Relaxed surfaces of LuPdIn (P-62m)

Miller indices refer to the conventional cell with roughly a = 7.6 Å, c = 3.7 Å. A slab's termination, or an adsorbate's site, needn't be the most stable one. Unless it was free, the lattice is the bulk crystal's, which may come from another functional.

A (11-21) slab (9 In, 9 Lu and 9 Pd atoms), relaxed in RPBE with the first 14 atoms held:
27
Lattice="8.6377 0 0 -1.7979 8.4486 0 0 0 22.0329" pbc="T T F"
In 5.034 6.218 6.331
Pd 6.736 8.32 6.445
In 2.639 0.459 6.832
In -0.1 2.677 6.832
Lu 3.051 3.768 7.083
Lu 5.82 0.746 7.539
Lu -0.482 5.848 7.539
Pd 5.967 3.822 7.702
Pd 2.496 6.632 7.702
Pd 1.681 2.076 9.087
In 6.766 8.358 9.156
Lu 4.77 5.892 9.603
In 4.349 2.568 9.732
In 1.607 4.788 9.732
Lu 7.509 2.923 10.157
Lu 1.296 7.953 10.157
Pd 5.99 0.287 10.43
Pd -0.966 5.919 10.43
Pd 3.365 4.157 11.851
In 1.636 2.021 12.091
Lu 6.505 8.036 12.212
In 5.952 4.798 12.644
In 3.454 6.82 12.644
Lu 4.86 1.624 12.689
Lu 0.577 5.091 12.689
Pd 7.625 2.53 12.899
Pd 0.888 7.984 12.899

A (11-21) slab (9 In, 9 Lu and 9 Pd atoms), relaxed in RPBE with the first 15 atoms held:
27
Lattice="8.6377 0 0 -1.7979 8.4486 0 0 0 22.0329" pbc="T T F"
Pd 7.636 2.543 6.609
Pd 0.898 7.998 6.609
Lu 4.866 1.633 6.835
Lu 0.584 5.099 6.835
In 5.958 4.809 6.878
In 3.464 6.829 6.878
Lu 6.515 8.047 7.314
In 1.646 2.033 7.436
Pd 3.376 4.17 7.682
Pd 6 0.298 9.087
Pd -0.958 5.93 9.087
Lu 7.501 2.917 9.345
Lu 1.292 7.943 9.345
In 4.349 2.568 9.801
In 1.607 4.788 9.801
Lu 4.751 5.869 9.866
Pd 1.676 2.07 10.34
In 6.798 8.397 10.384
Pd 5.973 3.819 11.816
Pd 2.492 6.637 11.816
Lu 5.825 0.75 11.985
Lu -0.479 5.854 11.985
Lu 3.053 3.771 12.434
In 2.632 0.487 12.672
In -0.071 2.676 12.672
Pd 6.733 8.317 13.092
In 5.032 6.215 13.163

A (11-21) slab with C added as an adsorbate (1 C, 9 In, 9 Lu and 9 Pd atoms), relaxed in RPBE with the first 15 atoms held:
28
Lattice="8.6377 0 0 -1.7979 8.4486 0 0 0 22.0329" pbc="T T F"
Pd 7.636 2.543 6.609
Pd 0.898 7.998 6.609
Lu 4.866 1.633 6.835
Lu 0.584 5.099 6.835
In 5.958 4.809 6.878
In 3.464 6.829 6.878
Lu 6.515 8.047 7.314
In 1.646 2.033 7.436
Pd 3.376 4.17 7.682
Pd 6 0.298 9.087
Pd -0.958 5.93 9.087
Lu 7.501 2.917 9.345
Lu 1.292 7.943 9.345
In 4.349 2.568 9.801
In 1.607 4.788 9.801
Lu 4.771 5.876 9.867
Pd 1.702 2.035 10.323
In 6.802 8.391 10.359
Pd 6.064 3.85 11.74
Pd 2.539 6.593 11.854
Lu 5.834 0.735 11.971
Lu -0.5 5.933 11.999
C 1.347 4.603 12.199
In -0.022 2.752 12.61
Lu 3.302 3.628 12.602
In 2.67 0.453 12.66
Pd 6.715 8.435 13.073
In 5.075 6.27 13.152

A (11-21) slab with C added as an adsorbate (1 C, 9 In, 9 Lu and 9 Pd atoms), relaxed in RPBE with the first 14 atoms held:
28
Lattice="8.6377 0 0 -1.7979 8.4486 0 0 0 22.0329" pbc="T T F"
In 5.034 6.218 6.331
Pd 6.736 8.32 6.445
In 2.639 0.459 6.832
In -0.1 2.677 6.832
Lu 3.051 3.768 7.083
Lu 5.82 0.746 7.539
Lu -0.482 5.848 7.539
Pd 5.967 3.822 7.702
Pd 2.496 6.632 7.702
Pd 1.681 2.076 9.087
In 6.766 8.358 9.156
Lu 4.77 5.892 9.603
In 4.349 2.568 9.732
In 1.607 4.788 9.732
Lu 1.319 7.968 10.102
Lu 7.52 2.974 10.153
Pd 5.966 0.313 10.361
Pd -0.947 5.967 10.491
Pd 3.502 4.21 11.853
In 1.701 1.981 12.028
Lu 6.315 8.141 12.283
In 3.349 6.883 12.602
Lu 4.845 1.625 12.689
Lu 0.687 4.91 12.832
C -0.969 6.413 12.774
Pd 0.717 7.875 12.783
Pd 7.646 2.509 12.9
In 6.029 4.837 12.881

A (11-21) slab with CH3 added as an adsorbate (1 C, 3 H, 9 In, 9 Lu and 9 Pd atoms), relaxed in RPBE with the first 15 atoms held:
31
Lattice="8.6377 0 0 -1.7979 8.4486 0 0 0 22.0329" pbc="T T F"
Pd 7.636 2.543 6.609
Pd 0.898 7.998 6.609
Lu 4.866 1.633 6.835
Lu 0.584 5.099 6.835
In 5.958 4.809 6.878
In 3.464 6.829 6.878
Lu 6.515 8.047 7.314
In 1.646 2.033 7.436
Pd 3.376 4.17 7.682
Pd 6 0.298 9.087
Pd -0.958 5.93 9.087
Lu 7.501 2.917 9.345
Lu 1.292 7.943 9.345
In 4.349 2.568 9.801
In 1.607 4.788 9.801
Lu 4.765 5.886 9.889
Pd 1.689 2.086 10.3
In 6.821 8.425 10.363
Pd 6.035 3.805 11.743
Pd 2.465 6.696 11.743
Lu 5.856 0.738 11.971
Lu -0.497 5.88 11.971
In 2.592 0.519 12.643
In -0.034 2.646 12.646
Lu 3.106 3.84 12.557
Pd 6.69 8.271 13.101
In 4.988 6.159 13.165
C 3.764 4.654 14.745
H 4.067 3.587 14.865
H 2.658 4.729 14.866
H 4.182 5.169 15.621

A (11-21) slab with CH3 added as an adsorbate (1 C, 3 H, 9 In, 9 Lu and 9 Pd atoms), relaxed in RPBE with the first 14 atoms held:
31
Lattice="8.6377 0 0 -1.7979 8.4486 0 0 0 22.0329" pbc="T T F"
In 5.034 6.218 6.331
Pd 6.736 8.32 6.445
In 2.639 0.459 6.832
In -0.1 2.677 6.832
Lu 3.051 3.768 7.083
Lu 5.82 0.746 7.539
Lu -0.482 5.848 7.539
Pd 5.967 3.822 7.702
Pd 2.496 6.632 7.702
Pd 1.681 2.076 9.087
In 6.766 8.358 9.156
Lu 4.77 5.892 9.603
In 4.349 2.568 9.732
In 1.607 4.788 9.732
Lu 7.537 2.88 10.136
Lu 1.272 7.958 10.187
Pd 5.989 0.273 10.398
Pd -0.974 5.892 10.421
Pd 3.281 4.099 11.861
In 1.632 1.925 12.127
Lu 6.48 7.967 12.207
In 5.888 4.679 12.521
In 3.442 6.777 12.55
Lu 4.8 1.531 12.666
Lu 0.522 5.024 12.766
Pd 7.599 2.432 12.862
Pd 0.784 7.886 13.043
C 0.315 6.378 14.776
H -0.63 5.804 14.908
H 1.148 5.728 15.134
H 0.258 7.191 15.511

A (11-21) slab with CH3 added as an adsorbate (1 C, 3 H, 9 In, 9 Lu and 9 Pd atoms), relaxed in RPBE with the first 15 atoms held:
31
Lattice="8.6377 0 0 -1.7979 8.4486 0 0 0 22.0329" pbc="T T F"
Pd 7.636 2.543 6.609
Pd 0.898 7.998 6.609
Lu 4.866 1.633 6.835
Lu 0.584 5.099 6.835
In 5.958 4.809 6.878
In 3.464 6.829 6.878
Lu 6.515 8.047 7.314
In 1.646 2.033 7.436
Pd 3.376 4.17 7.682
Pd 6 0.298 9.087
Pd -0.958 5.93 9.087
Lu 7.501 2.917 9.345
Lu 1.292 7.943 9.345
In 4.349 2.568 9.801
In 1.607 4.788 9.801
Lu 4.725 5.896 9.825
Pd 1.7 2.072 10.382
In 6.722 8.42 10.395
Pd 6.043 3.955 11.673
Pd 2.466 6.701 11.795
Lu -0.475 5.851 11.961
Lu 5.679 0.944 12.149
In 2.425 0.352 12.509
Lu 3.191 3.676 12.504
In -0.049 2.744 12.67
Pd 8.385 0.002 13.122
In 4.985 6.324 13.077
C 4.396 2.22 14.12
H 4.897 3.163 14.438
H 5.002 1.431 14.611
H 3.439 2.163 14.682
